Relaxed structures from a DFT study of an O vacancy holding one H in amorphous InGaZnO4 of low density (4.75 g/cm³)

They can include metastable forms and reference structures, such as a clean host or a free molecule. Learned potentials proposed many of the starting structures, and made any amorphous part.

A periodic cell (Ga24HIn24O95Zn24, charge -1), relaxed in HSE06:
168
Lattice="13.7357 0 0 0 13.7357 0 0 0 13.7357" pbc="T T T"
O 13.051 3.289 0.091
O 4.629 5.036 0.075
Ga 13.284 11.746 0.112
Ga 9.717 1.829 0.179
Ga 9.293 5.042 0.221
O 7.907 1.247 0.292
O 6.591 7.482 0.34
O 9.35 9.596 0.251
O 9.166 12.466 0.301
Zn 2.718 9.588 0.359
Ga 6.258 5.699 0.547
Zn 5.113 8.518 0.736
O 6.445 11.913 0.82
O 10.155 3.513 0.86
In 1.355 3.289 0.994
O 1.819 5.437 1.019
Zn 8.317 8.108 1.014
O 1.128 11.595 0.991
O 11.979 12.726 0.982
In 4.248 1.921 1.094
O 1.06 8.944 1.297
O 9.147 6.4 1.443
O 3.984 13.561 1.42
O 0.591 0.969 1.507
Ga 11.976 3.802 1.516
In 8.403 10.997 1.547
Zn 2.019 13.284 1.534
In 0.074 6.262 1.709
O 11.724 5.604 1.808
O 4.15 9.719 1.821
O 9.9 1.019 2.054
Zn 7.9 0.858 2.262
Ga 10.781 13.182 2.286
O 2.798 2.766 2.38
O 6.383 5.412 2.387
O 0.095 4.131 2.46
O 7.77 9.306 2.526
Zn 5.53 12.325 2.566
In 0.881 10.5 2.808
O 5.348 2.676 2.884
O 8.145 2.713 2.936
Ga 10.297 6.094 2.855
O 9.779 11.781 2.962
O 11.657 2.836 3.079
Ga 6.764 3.806 3.181
Zn 0.059 0.2 3.32
Zn 3.753 3.989 3.336
O 6.655 13.683 3.29
O 1.483 12.592 3.449
Ga 9.873 2.734 3.517
O 13.667 7.059 3.535
O 12.711 10.162 3.539
Ga 4.013 9.669 3.647
O 11.995 13.186 3.73
O 10.469 7.612 3.843
Zn 12.295 8.352 3.879
O 9.716 4.711 3.98
In 5.902 6.616 4.04
Zn 8.698 8.688 4.047
O 4.59 11.415 3.978
In 13.343 3.282 4.22
Zn 5.551 1.119 4.256
O 2.239 9.903 4.282
O 4.206 5.41 4.359
In 11.153 11.182 4.406
O 4.603 8.15 4.505
O 7.794 7.026 4.677
In 3.005 12.434 4.876
O 3.781 0.62 4.954
O 13.613 1.394 4.988
O 10.032 1.667 5.02
O 6.851 4.516 4.951
Zn 11.651 0.595 5.226
Ga 8.555 5.38 5.28
Ga 0.015 6.544 5.309
O 9.796 9.722 5.38
Zn 3.422 6.725 5.494
O 13.505 4.728 5.604
O 1.616 7.223 5.836
O 12.484 7.772 5.858
O 5.721 1.935 6.089
In 10.508 7.884 6.231
Zn 1.85 9.737 6.204
O 11.287 11.887 6.296
Ga 3.853 1.551 6.533
Ga 6.663 3.43 6.497
O 2.522 11.528 6.63
O 8.502 3.668 6.746
O 9.491 6.169 6.662
Zn 0.394 0.913 6.865
In 9.842 2.109 7.002
O 11.544 0.802 7.199
Zn 10.05 10.666 7.216
O 2.406 0.65 7.394
Zn 13.179 4.136 7.449
O 3.449 2.997 7.544
O 3.671 6.349 7.454
O 11.249 3.59 7.723
O 13.706 12.908 7.678
In 1.774 7.028 7.93
O 1.433 9.092 7.913
Ga 11.871 12.797 7.854
O 6.136 4.236 8.027
O 10.035 8.915 8.025
O 0.075 2.412 8.198
O 0.002 5.848 8.152
In 9.761 4.945 8.285
In 1.93 12.484 8.392
In 4.138 4.708 8.567
O 10.408 11.873 8.706
O 9.646 1.626 9.033
In 2.075 2.227 9.016
In 11.882 1.931 9.186
O 10.943 6.246 9.449
O 2.267 4.357 9.526
Ga 12.789 6.289 9.632
Ga 6.787 3.856 9.739
O 8.517 4.466 9.85
In 10.739 8.328 9.782
O 12.801 8.157 9.853
In 0.823 9.229 9.885
O 11.925 13.608 9.871
O 1.535 0.367 10.015
O 1.816 7.331 10.026
O 0.918 11.261 10.161
O 6.83 2.042 10.274
Ga 10.335 12.635 10.346
Ga 8.606 1.513 10.522
O 5.235 4.527 10.467
Zn 13.695 13.033 10.61
O 11.649 3.283 10.674
Ga 1.626 5.631 10.698
O 3.563 2.026 10.752
In 3.038 11.727 10.941
O 13.554 5.418 11.082
O 8.854 13.493 11.098
Zn 5.286 1.155 11.235
Zn 9.978 4.07 11.204
O 10.703 11.46 11.737
Ga 2.193 1.179 11.805
Zn 13.147 3.611 11.803
O 10.684 8.4 11.793
O 0.49 1.943 11.894
O 8.961 2.559 12.046
O 5.827 13.213 12.008
In 4.074 3.743 12.055
O 2.63 5.238 12.125
H 0.897 9.081 12.166
O 2.891 13.334 12.413
O 10.247 5.477 12.487
O 13.384 12.955 12.503
Zn 11.5 6.818 12.69
Ga 10.668 9.934 12.797
O 3.603 10.711 12.753
O 5.378 2.301 13.025
Zn 7.212 2.813 13.001
In 7.606 13.148 12.966
O 11.1 1.032 13.058
Zn 10.812 12.872 13.087
O 2.727 2.438 13.36
In 13.127 1.073 13.487
Ga 0.043 8.815 13.499
O 12.434 10.119 13.518
In 4.546 12.379 13.473
O 7.548 4.617 13.57
O 3.523 7.844 13.597
Ga 3.104 6.128 13.667
O 13.033 7.18 13.688

A periodic cell (Ga24HIn24O95Zn24, charge +1), relaxed in r2SCAN:
168
Lattice="13.7357 0 0 0 13.7357 0 0 0 13.7357" pbc="T T T"
Ga 9.781 1.983 0.033
O 13.127 3.235 0.056
Ga 9.341 5.133 0.129
O 7.96 1.377 0.179
O 9.356 9.705 0.287
Ga 13.1 11.667 0.265
O 8.956 12.566 0.305
O 6.582 7.717 0.383
Ga 6.291 5.92 0.503
Zn 2.921 9.275 0.681
O 10.231 3.62 0.803
In 1.433 3.491 0.911
Zn 8.429 8.138 0.877
O 6.162 11.306 1.028
O 1.039 11.554 1
O 11.909 12.855 0.967
In 4.235 1.846 1.132
O 2.011 5.608 1.175
O 1.069 8.835 1.27
O 9.15 6.446 1.396
Zn 5.923 9.263 1.402
Ga 12.083 3.954 1.455
O 4.021 13.472 1.475
O 0.626 0.859 1.609
In 0.199 6.563 1.621
In 8.367 11.071 1.582
Zn 2.052 13.204 1.588
O 11.801 5.781 1.665
O 9.92 1.119 1.981
Zn 7.896 0.919 2.134
O 4.172 9.034 2.107
O 2.757 2.791 2.35
O 6.235 5.428 2.308
O 0.13 4.29 2.359
Ga 10.771 13.305 2.376
O 7.676 9.327 2.494
Zn 5.43 12.263 2.669
O 8.133 2.77 2.802
Ga 10.353 6.145 2.767
In 0.882 10.405 2.842
O 5.312 2.642 2.871
O 9.756 11.87 2.95
O 11.731 2.918 2.982
Ga 6.716 3.821 3.066
O 6.637 13.67 3.1
Ga 9.905 2.792 3.34
Zn 3.692 3.993 3.349
Zn 0.117 0.137 3.391
O 12.642 10.182 3.422
O 13.731 7.16 3.532
O 1.493 12.486 3.49
O 10.457 7.653 3.784
Zn 12.277 8.374 3.85
O 12.009 13.193 3.765
O 9.748 4.74 3.858
Ga 3.94 9.483 3.874
In 5.814 6.573 4.047
Zn 8.644 8.66 4.016
O 4.511 11.259 4.005
In 13.449 3.337 4.11
Zn 5.557 1.064 4.191
O 4.119 5.372 4.422
O 2.165 9.84 4.41
In 11.105 11.164 4.395
O 7.762 7.004 4.552
O 6.81 4.524 4.846
O 4.622 8.085 4.838
O 10.048 1.706 4.852
O 3.832 0.425 4.958
O 13.658 1.438 4.959
In 2.942 12.256 5.009
Zn 11.709 0.742 5.157
Ga 8.545 5.374 5.15
Ga 0.056 6.602 5.292
O 9.719 9.715 5.342
O 13.633 4.761 5.546
Zn 3.387 6.678 5.615
O 12.485 7.798 5.829
O 1.604 7.352 5.935
O 5.703 1.912 5.99
In 10.493 7.882 6.171
O 11.302 11.746 6.316
Ga 6.613 3.434 6.395
Zn 1.733 9.539 6.367
Ga 3.858 1.425 6.496
O 8.462 3.694 6.622
O 9.464 6.165 6.553
Zn 0.444 0.877 6.804
In 9.774 2.109 6.835
O 2.443 11.351 6.787
O 11.453 0.77 7.107
Zn 13.213 4.088 7.341
Zn 10.069 10.599 7.259
O 2.399 0.496 7.378
O 3.443 2.859 7.53
O 11.25 3.586 7.55
O 3.569 6.254 7.52
O 13.633 12.928 7.663
Ga 11.815 12.782 7.778
O 6.097 4.174 7.969
O 10.068 8.855 8.02
O 0.078 2.353 8.141
In 1.699 6.964 8.05
O 1.291 9.001 8.142
In 9.72 4.914 8.155
O 13.71 5.739 8.194
In 4.088 4.595 8.547
In 1.735 12.363 8.479
O 10.431 11.877 8.733
O 9.588 1.72 8.897
In 11.804 1.992 9.013
In 2.083 2.093 8.999
O 10.882 6.128 9.456
O 2.273 4.165 9.606
Ga 6.763 3.86 9.687
Ga 12.728 6.103 9.678
O 8.495 4.455 9.767
In 10.774 8.243 9.783
O 11.88 -0.001 9.892
O 1.598 0.233 10.034
O 12.824 7.954 10.035
O 1.917 7.121 10.176
In 0.905 9.036 10.202
O 1.456 11.093 10.185
O 6.848 2.073 10.341
O 5.2 4.497 10.427
Ga 10.38 12.673 10.357
Ga 8.683 1.692 10.46
O 11.595 3.255 10.593
O 3.587 1.9 10.797
Ga 1.567 5.421 10.762
Zn 13.557 13.724 10.79
O 8.91 13.639 11.023
Zn 10.019 4.264 11.081
O 13.501 5.216 11.106
Zn 5.336 1.164 11.273
Zn 13.032 3.429 11.809
O 10.626 8.416 11.798
O 10.664 11.548 11.812
Ga 2.245 1.119 11.9
O 0.398 1.659 11.882
O 9.03 2.717 12.006
In 4.096 3.693 12.025
O 5.796 13.193 12.073
In 1.738 11.508 12.218
O 2.412 4.92 12.29
H 3.663 8.035 12.312
O 10.351 5.576 12.43
O 13.604 12.718 12.529
Zn 11.666 6.876 12.627
O 2.779 13.275 12.668
In 7.681 13.369 12.73
Ga 10.662 9.942 12.786
O 11.153 1.047 12.99
Zn 7.212 2.977 12.98
O 5.401 2.318 13.062
O 3.116 7.813 13.073
O 3.425 10.622 13.124
Ga 0.237 8.952 13.24
Zn 10.643 12.935 13.158
O 2.709 2.359 13.371
O 13.296 7.244 13.435
O 7.567 4.785 13.496
O 4.734 5.224 13.549
In 4.572 12.271 13.497
Ga 3.111 6.064 13.568
O 12.371 10.039 13.605
In 13.133 0.981 13.686

A periodic cell (Ga24HIn24O95Zn24, charge +1), relaxed in HSE06:
168
Lattice="13.7357 0 0 0 13.7357 0 0 0 13.7357" pbc="T T T"
Ga 9.781 1.965 0.048
O 13.13 3.223 0.07
Ga 9.333 5.119 0.134
O 7.966 1.352 0.177
O 9.357 9.693 0.256
Ga 13.125 11.666 0.26
O 8.949 12.542 0.28
O 6.576 7.703 0.377
Ga 6.28 5.911 0.516
Zn 2.906 9.284 0.673
O 10.234 3.61 0.788
In 1.422 3.456 0.947
Zn 8.424 8.127 0.856
O 6.168 11.313 1.016
O 11.918 12.84 0.956
In 4.232 1.847 1.126
O 1.946 5.579 1.114
O 1.028 11.551 1.053
O 1.059 8.844 1.279
O 9.169 6.445 1.385
Zn 5.922 9.265 1.382
O 4.017 13.48 1.447
Ga 12.078 3.935 1.464
O 0.614 0.849 1.61
In 0.175 6.554 1.614
In 8.383 11.05 1.554
Zn 2.049 13.196 1.621
O 11.803 5.755 1.686
O 9.92 1.098 1.984
Zn 7.902 0.914 2.144
O 4.17 9.074 2.097
O 2.78 2.784 2.347
O 6.245 5.432 2.326
O 0.125 4.246 2.382
Ga 10.778 13.287 2.36
O 7.687 9.326 2.473
Zn 5.45 12.253 2.662
O 8.14 2.775 2.791
Ga 10.35 6.139 2.769
O 5.328 2.638 2.869
In 0.871 10.406 2.865
O 9.769 11.844 2.921
O 11.702 2.925 2.997
Ga 6.726 3.821 3.074
O 6.643 13.665 3.114
Zn 0.112 0.134 3.408
Ga 9.89 2.8 3.369
Zn 3.729 3.965 3.365
O 13.709 7.131 3.523
O 12.65 10.175 3.478
O 1.501 12.493 3.524
O 10.444 7.647 3.78
O 11.996 13.188 3.758
O 9.732 4.749 3.87
Zn 12.269 8.358 3.859
Ga 3.943 9.488 3.867
Zn 8.631 8.651 4.013
O 4.516 11.261 4.012
In 13.407 3.334 4.129
In 5.815 6.559 4.065
Zn 5.578 1.06 4.214
O 4.136 5.358 4.432
O 2.169 9.836 4.406
In 11.092 11.161 4.389
O 7.744 7.004 4.58
O 4.622 8.078 4.813
O 10.027 1.721 4.88
O 6.827 4.509 4.855
O 3.854 0.422 4.985
O 13.629 1.443 4.961
In 2.966 12.267 5.011
Zn 11.675 0.727 5.155
Ga 8.544 5.384 5.17
Ga 0.046 6.586 5.285
O 9.719 9.709 5.338
O 13.6 4.751 5.551
Zn 3.394 6.669 5.617
O 12.466 7.767 5.825
O 1.599 7.31 5.922
O 5.721 1.909 6.013
In 10.488 7.893 6.178
O 11.229 11.8 6.289
Ga 6.627 3.433 6.41
Zn 1.752 9.573 6.365
Ga 3.872 1.423 6.515
O 8.47 3.704 6.642
O 9.466 6.178 6.566
Zn 0.417 0.892 6.816
O 2.46 11.386 6.786
In 9.783 2.131 6.858
O 11.457 0.79 7.116
Zn 10.028 10.625 7.249
O 2.386 0.519 7.373
Zn 13.208 4.101 7.361
O 3.579 6.253 7.528
O 3.474 2.847 7.556
O 11.239 3.599 7.583
O 13.619 12.914 7.642
Ga 11.802 12.792 7.758
O 6.102 4.182 7.973
In 1.711 6.966 8.03
O 10.08 8.878 8.014
O 1.308 8.993 8.115
O 0.07 2.36 8.158
In 9.728 4.941 8.17
O 13.727 5.75 8.202
In 4.099 4.598 8.549
In 1.728 12.393 8.462
O 10.439 11.889 8.728
O 9.588 1.715 8.903
In 11.797 1.998 9.03
In 2.082 2.102 8.993
O 10.906 6.159 9.438
O 2.274 4.169 9.569
Ga 6.771 3.867 9.684
Ga 12.749 6.135 9.678
O 8.504 4.461 9.764
In 10.791 8.26 9.761
O 11.881 0.015 9.902
O 1.59 0.251 10.008
O 12.835 7.987 10.016
O 1.477 11.095 10.146
O 1.91 7.133 10.15
In 0.92 9.047 10.166
O 6.846 2.075 10.327
Ga 10.386 12.684 10.348
O 5.208 4.494 10.427
Ga 8.671 1.681 10.456
O 11.6 3.25 10.609
Ga 1.582 5.426 10.725
O 3.581 1.913 10.809
Zn 13.563 13.729 10.797
O 8.903 13.63 11.014
Zn 10.014 4.242 11.101
O 13.523 5.222 11.088
Zn 5.331 1.159 11.261
Zn 13.043 3.442 11.817
O 10.627 8.439 11.764
O 10.671 11.557 11.797
Ga 2.25 1.132 11.912
O 0.404 1.651 11.898
O 9.02 2.695 12.005
In 4.115 3.695 12.027
O 5.806 13.194 12.079
O 2.464 4.941 12.228
In 1.759 11.506 12.168
H 3.668 8.024 12.324
O 10.328 5.579 12.433
O 13.64 12.708 12.531
Zn 11.623 6.902 12.632
O 2.798 13.268 12.615
In 7.688 13.36 12.717
Ga 10.665 9.954 12.765
O 11.159 1.04 13.011
Zn 7.216 2.961 12.997
O 5.394 2.318 13.067
O 3.136 7.803 13.091
O 3.418 10.638 13.114
Zn 10.647 12.927 13.161
Ga 0.226 8.957 13.255
O 2.702 2.37 13.381
O 7.558 4.771 13.522
O 13.251 7.265 13.457
In 4.568 12.275 13.484
O 4.718 5.213 13.585
Ga 3.095 6.05 13.554
O 12.368 10.056 13.59
In 13.137 0.976 13.685

A periodic cell (Ga24HIn24O95Zn24, charge +1), relaxed in r2SCAN:
168
Lattice="13.7357 0 0 0 13.7357 0 0 0 13.7357" pbc="T T T"
In 13.143 0.93 0.027
O 4.701 4.998 0.02
Ga 9.787 1.853 0.109
O 13.13 3.182 0.119
Ga 9.382 5.045 0.14
O 9.288 9.599 0.077
O 7.96 1.269 0.228
O 6.67 7.447 0.246
Ga 13.129 11.621 0.288
O 9.19 12.497 0.296
Ga 6.332 5.676 0.499
Zn 2.802 9.36 0.621
O 10.248 3.531 0.822
O 6.441 11.926 0.814
Zn 8.38 8.091 0.897
Zn 5.283 8.463 0.888
O 11.964 12.857 0.944
In 1.44 3.515 0.962
In 4.235 1.911 1.137
O 1.992 5.581 1.126
O 1.05 11.564 1.063
O 1.032 8.844 1.32
O 9.181 6.398 1.351
Ga 12.081 3.919 1.483
In 8.387 10.976 1.463
O 4.013 13.542 1.488
O 11.828 5.759 1.569
In 0.232 6.586 1.577
Zn 2.073 13.216 1.636
O 0.631 0.858 1.688
O 9.912 1.057 2.002
O 4.212 9.466 2.034
Zn 7.879 0.905 2.204
Ga 10.713 13.189 2.287
O 2.771 2.818 2.391
O 0.122 4.281 2.394
O 6.327 5.415 2.353
O 7.75 9.274 2.41
Zn 5.514 12.34 2.597
Ga 10.411 6.161 2.701
O 8.159 2.769 2.803
O 5.321 2.677 2.908
In 0.93 10.401 2.897
O 9.76 11.744 2.913
O 11.735 2.854 2.985
Ga 6.751 3.806 3.132
O 6.653 13.726 3.257
Zn 0.059 0.02 3.402
Ga 9.917 2.783 3.355
Zn 3.739 4.006 3.394
O 13.682 7.126 3.483
O 12.694 10.18 3.479
O 1.517 12.476 3.536
O 11.934 13.157 3.743
O 9.789 4.758 3.806
O 10.483 7.642 3.755
Ga 4.06 9.612 3.846
Zn 12.3 8.385 3.888
Zn 8.697 8.736 3.949
In 13.511 3.18 4.049
In 5.84 6.614 4.037
O 4.605 11.395 4.026
Zn 5.52 1.114 4.255
O 2.265 9.862 4.446
In 11.107 11.143 4.398
O 4.213 5.361 4.497
O 7.777 7.084 4.518
O 4.598 8.106 4.75
O 10.023 1.735 4.892
O 6.923 4.524 4.902
O 3.753 0.59 4.978
O 13.633 1.338 4.98
Ga 8.573 5.477 5.017
In 3.022 12.372 5.004
Zn 11.656 0.736 5.116
Ga 13.719 6.446 5.181
O 9.745 9.684 5.349
O 13.485 4.628 5.468
Zn 3.414 6.673 5.675
O 12.47 7.655 5.826
O 1.543 6.997 5.891
O 5.644 2.003 6.047
In 10.48 7.821 6.138
Zn 1.854 9.703 6.346
O 11.48 11.556 6.342
Ga 3.817 1.58 6.53
Ga 6.599 3.489 6.474
O 9.443 6.088 6.508
Zn 0.429 0.879 6.823
O 2.538 11.495 6.805
In 9.711 1.987 6.905
O 8.396 3.525 6.87
O 11.413 0.683 7.087
Zn 13.089 3.984 7.213
Zn 10.155 10.495 7.288
O 2.392 0.629 7.423
O 3.373 3.015 7.56
O 11.167 3.516 7.621
O 3.492 6.367 7.628
Ga 11.851 12.701 7.733
O 13.657 12.958 7.741
O 1.303 8.939 7.936
O 6.056 4.283 8.015
In 1.474 6.837 7.978
O 10.078 8.736 8.005
In 9.61 4.877 8.142
O 0.011 2.338 8.159
O 13.537 5.515 8.318
In 1.83 12.523 8.488
In 4.059 4.713 8.638
O 10.399 11.897 8.664
O 9.605 1.602 9.007
In 11.773 1.885 9.015
In 2.033 2.223 9.027
O 10.922 6.103 9.417
Ga 6.746 3.851 9.704
O 2.175 4.296 9.657
Ga 12.456 5.136 9.733
In 10.979 8.17 9.705
O 8.466 4.491 9.818
O 12.639 9.532 9.756
In 1.018 9.261 9.955
O 11.848 13.719 9.974
O 1.567 0.337 10.056
O 1.457 7.232 10.084
O 1.699 11.201 10.135
O 6.835 2.055 10.32
Ga 10.329 12.608 10.324
O 11.73 3.48 10.419
H 12.347 10.209 10.388
Ga 8.608 1.487 10.521
O 5.203 4.501 10.476
O 3.557 1.979 10.791
Ga 1.472 5.566 10.83
Zn 13.547 13.711 10.823
Zn 9.883 4.138 11.131
O 8.866 13.469 11.125
Zn 5.304 1.172 11.253
O 13.439 5.226 11.308
O 10.939 8.282 11.735
O 10.812 11.419 11.695
Ga 2.222 1.177 11.887
O 0.346 1.647 11.926
Zn 13.042 3.365 11.922
O 9.055 2.569 12.002
O 5.801 13.215 11.988
In 4.069 3.739 12.065
O 2.589 5.237 12.195
In 1.765 11.528 12.218
O 10.42 5.422 12.431
O 13.621 12.666 12.529
Zn 11.796 6.665 12.62
Ga 10.708 9.82 12.721
O 2.737 13.351 12.681
O 11.195 1.034 12.976
Zn 7.219 2.812 12.981
Zn 10.755 12.882 13.001
In 7.59 13.15 12.964
O 5.373 2.272 13.059
O 3.445 10.722 13.136
Ga 0.248 8.984 13.25
O 2.673 2.463 13.346
O 13.39 7.244 13.385
O 7.628 4.608 13.488
In 4.56 12.393 13.459
O 3.725 7.854 13.572
O 12.363 10.008 13.644
Ga 3.232 6.164 13.658

A periodic cell (Ga24HIn24O95Zn24, charge +1), relaxed in HSE06:
168
Lattice="13.7357 0 0 0 13.7357 0 0 0 13.7357" pbc="T T T"
In 13.148 0.931 0.031
O 4.682 5.01 0.031
Ga 9.791 1.849 0.128
O 13.136 3.172 0.131
O 9.273 9.605 0.058
O 7.967 1.258 0.229
Ga 9.368 5.04 0.152
O 6.655 7.436 0.251
Ga 13.148 11.626 0.278
O 9.176 12.485 0.277
Ga 6.316 5.672 0.512
Zn 2.776 9.369 0.624
O 10.253 3.533 0.808
Zn 5.241 8.467 0.814
O 6.439 11.922 0.8
Zn 8.364 8.095 0.89
O 11.971 12.852 0.932
In 1.438 3.506 0.97
O 1.923 5.578 1.048
In 4.235 1.91 1.125
O 1.035 11.554 1.108
O 9.198 6.409 1.347
O 1.004 8.848 1.329
In 8.397 10.973 1.45
Ga 12.082 3.91 1.487
O 4.01 13.55 1.456
O 11.832 5.743 1.598
In 0.208 6.601 1.565
O 0.625 0.837 1.685
Zn 2.072 13.201 1.655
O 9.918 1.041 2.001
O 4.196 9.437 2.024
Zn 7.896 0.902 2.217
Ga 10.732 13.184 2.281
O 2.801 2.832 2.363
O 0.128 4.235 2.409
O 6.322 5.411 2.368
O 7.775 9.288 2.407
Zn 5.531 12.337 2.587
Ga 10.407 6.161 2.708
O 8.171 2.774 2.805
O 5.342 2.666 2.909
In 0.915 10.402 2.918
O 9.778 11.736 2.892
O 11.708 2.866 2.992
Ga 6.762 3.805 3.143
O 6.665 13.716 3.264
Zn 0.067 0.018 3.418
Ga 9.907 2.805 3.393
Zn 3.777 3.988 3.398
O 13.668 7.097 3.478
O 12.7 10.169 3.53
O 1.53 12.476 3.562
O 11.935 13.152 3.738
O 9.773 4.773 3.821
O 10.474 7.635 3.765
Ga 4.053 9.601 3.828
Zn 12.3 8.365 3.9
In 5.835 6.611 4.043
Zn 8.686 8.729 3.958
O 4.602 11.383 4.01
In 13.468 3.174 4.061
Zn 5.549 1.109 4.276
O 2.263 9.852 4.437
In 11.097 11.138 4.387
O 4.237 5.348 4.504
O 7.754 7.085 4.537
O 4.595 8.1 4.735
O 10.018 1.747 4.918
O 6.944 4.506 4.914
O 3.784 0.579 5.004
O 13.617 1.342 4.981
Ga 8.567 5.494 5.036
In 3.051 12.376 4.997
Zn 11.636 0.717 5.118
Ga 13.698 6.416 5.174
O 9.749 9.68 5.352
O 13.409 4.61 5.467
Zn 3.424 6.652 5.683
O 12.461 7.631 5.826
O 1.538 6.869 5.892
O 5.67 1.991 6.072
In 10.484 7.831 6.149
O 11.405 11.618 6.316
Zn 1.885 9.753 6.351
Ga 3.841 1.568 6.55
Ga 6.617 3.483 6.488
O 9.44 6.107 6.524
Zn 0.41 0.887 6.836
O 2.563 11.532 6.805
In 9.725 2.006 6.926
O 8.407 3.529 6.897
O 11.424 0.705 7.099
Zn 13.085 3.992 7.233
Zn 10.112 10.525 7.277
O 2.388 0.643 7.424
O 3.405 2.999 7.577
O 3.51 6.365 7.642
O 11.159 3.529 7.652
Ga 11.842 12.715 7.722
O 13.652 12.936 7.723
O 1.328 8.911 7.895
O 6.064 4.285 8.017
In 1.489 6.814 7.964
O 10.096 8.76 8.002
O 0.008 2.34 8.175
In 9.616 4.895 8.151
O 13.547 5.514 8.336
In 1.826 12.548 8.48
In 4.074 4.711 8.637
O 10.414 11.907 8.671
O 9.611 1.599 9.011
In 11.77 1.901 9.032
In 2.04 2.227 9.02
O 10.94 6.119 9.42
O 2.188 4.293 9.622
Ga 6.755 3.859 9.702
Ga 12.464 5.143 9.75
In 10.979 8.178 9.693
O 8.472 4.504 9.814
O 12.678 9.473 9.771
In 1.058 9.251 9.901
O 11.85 0.008 9.984
O 1.56 0.349 10.037
O 1.481 7.234 10.06
O 1.723 11.186 10.097
O 6.839 2.06 10.305
Ga 10.331 12.631 10.32
O 11.734 3.492 10.431
H 12.399 10.171 10.376
Ga 8.605 1.49 10.518
O 5.21 4.492 10.474
O 3.552 1.984 10.797
Ga 1.496 5.562 10.794
Zn 13.551 13.717 10.836
Zn 9.88 4.141 11.143
O 8.86 13.474 11.116
Zn 5.307 1.174 11.237
O 13.483 5.205 11.294
O 10.889 8.323 11.709
O 10.807 11.446 11.689
Ga 2.227 1.176 11.891
O 0.355 1.638 11.943
Zn 13.063 3.369 11.93
O 9.047 2.567 11.999
O 5.808 13.222 11.992
In 4.082 3.737 12.067
O 2.635 5.246 12.14
In 1.782 11.508 12.178
O 10.385 5.444 12.439
O 13.655 12.657 12.528
Zn 11.71 6.737 12.646
O 2.754 13.331 12.626
Ga 10.687 9.854 12.706
O 11.201 1.04 12.997
Zn 7.226 2.805 12.995
Zn 10.751 12.891 13.011
In 7.588 13.151 12.96
O 5.371 2.28 13.063
O 3.442 10.732 13.139
O 2.67 2.466 13.345
Ga 0.218 8.999 13.264
O 13.323 7.276 13.4
In 4.558 12.396 13.441
O 7.615 4.601 13.522
O 3.674 7.856 13.544
Ga 3.208 6.161 13.627
O 12.341 10.033 13.632
